Relaxed crystal structures

Ta3Be2Si (Fd-3m), relaxed in r2SCAN:
{"group": "Fd-3m", "origin": 2, "cell": {"a": 10.948}, "sites": [["Ta", "48f", 0.3224, 0.125, 0.125], ["Be", "32e", 0.293, 0.293, 0.293], ["Si", "16d", 0.5, 0.5, 0.5]]}

TaBe (Fd-3m), relaxed in r2SCAN:
{"group": "Fd-3m", "origin": 2, "cell": {"a": 10.788}, "sites": [["Ta", "48f", 0.3239, 0.125, 0.125], ["Be", "32e", 0.2982, 0.2982, 0.2982], ["Be", "16d", 0.5, 0.5, 0.5]]}

WReBe3Si (P63mc), relaxed in r2SCAN:
{"group": "P6_3mc", "cell": {"a": 4.458, "c": 7.42}, "sites": [["W", "2b", "1/3", "2/3", 0.063], ["Re", "2b", "1/3", "2/3", 0.4317], ["Si", "2a", 0, 0, 0.0008], ["Be", "6c", 0.8282, 0.1718, 0.249]]}

WReBe4 (P63mc), relaxed in r2SCAN:
{"group": "P6_3mc", "cell": {"a": 4.39, "c": 7.206}, "sites": [["W", "2b", "1/3", "2/3", 0.063], ["Re", "2b", "1/3", "2/3", 0.4373], ["Be", "2a", 0, 0, 0.0023], ["Be", "6c", 0.8306, 0.1694, 0.251]]}

Ta3Be2Si (Cmcm), relaxed in r2SCAN:
{"group": "Cmcm", "cell": {"a": 3.412, "b": 9.268, "c": 10.333}, "sites": [["Ta", "4c", 0, 0.1501, 0.25], ["Ta", "8f", 0, 0.1523, 0.5789], ["Si", "4c", 0, 0.4327, 0.25], ["Be", "8f", 0, 0.4306, 0.5798]]}

TaBe (Cmcm), relaxed in r2SCAN:
{"group": "Cmcm", "cell": {"a": 3.398, "b": 9.153, "c": 3.354}, "sites": [["Ta", "4c", 0, 0.1491, 0.25], ["Be", "4c", 0, 0.4332, 0.25]]}

Ti2TaSiB2 (Cmcm), relaxed in r2SCAN:
{"group": "Cmcm", "cell": {"a": 3.364, "b": 8.891, "c": 9.666}, "sites": [["Ta", "4c", 0, 0.1391, 0.25], ["Ti", "8f", 0, 0.1504, 0.5731], ["Si", "4c", 0, 0.4234, 0.25], ["B", "8f", 0, 0.4383, 0.5758]]}

Ta3Be2Si (Pnma), relaxed in r2SCAN:
{"group": "Pnma", "cell": {"a": 6.468, "b": 10.253, "c": 4.938}, "sites": [["Ta", "4c", 0.1741, 0.25, 0.1257], ["Ta", "8d", 0.1717, 0.5778, 0.1179], ["Si", "4c", 0.0368, 0.25, 0.6223], ["Be", "8d", 0.037, 0.5802, 0.6238]]}

Ti3W3Be4Si2 (Amm2), relaxed in r2SCAN:
{"group": "Amm2", "cell": {"a": 10.173, "b": 3.289, "c": 9.092}, "sites": [["Ti", "2a", 0, 0, 0.15], ["Ti", "4c", 0.327, 0, 0.1567], ["W", "2b", 0.5, 0, 0.8502], ["W", "4c", 0.1707, 0, 0.8459], ["Si", "2a", 0, 0, 0.4287], ["Be", "4c", 0.33, 0, 0.4269], ["Si", "2b", 0.5, 0, 0.5684], ["Be", "4c", 0.1701, 0, 0.5674]]}

V3Be2Si (Cmcm), relaxed in r2SCAN:
{"group": "Cmcm", "cell": {"a": 3.092, "b": 8.876, "c": 10.014}, "sites": [["V", "4c", 0, 0.1513, 0.25], ["V", "8f", 0, 0.1605, 0.5782], ["Si", "4c", 0, 0.4272, 0.25], ["Be", "8f", 0, 0.4291, 0.5797]]}

Ta3Be2Si (Fddd), relaxed in r2SCAN:
{"group": "Fddd", "origin": 1, "cell": {"a": 4.855, "b": 14.539, "c": 18.535}, "sites": [["Ta", "16g", 0, 0, 0.2998], ["Ta", "32h", -0.0013, 0.331, 0.2987], ["Si", "16g", 0, 0, 0.1578], ["Be", "32h", -0.0072, 0.3356, 0.1603]]}

Ta3Be2Si (Cmcm), relaxed in LDA:
{"group": "Cmcm", "cell": {"a": 3.37, "b": 9.168, "c": 10.217}, "sites": [["Ta", "4c", 0, 0.1501, 0.25], ["Ta", "8f", 0, 0.1528, 0.5784], ["Si", "4c", 0, 0.4324, 0.25], ["Be", "8f", 0, 0.4307, 0.5797]]}
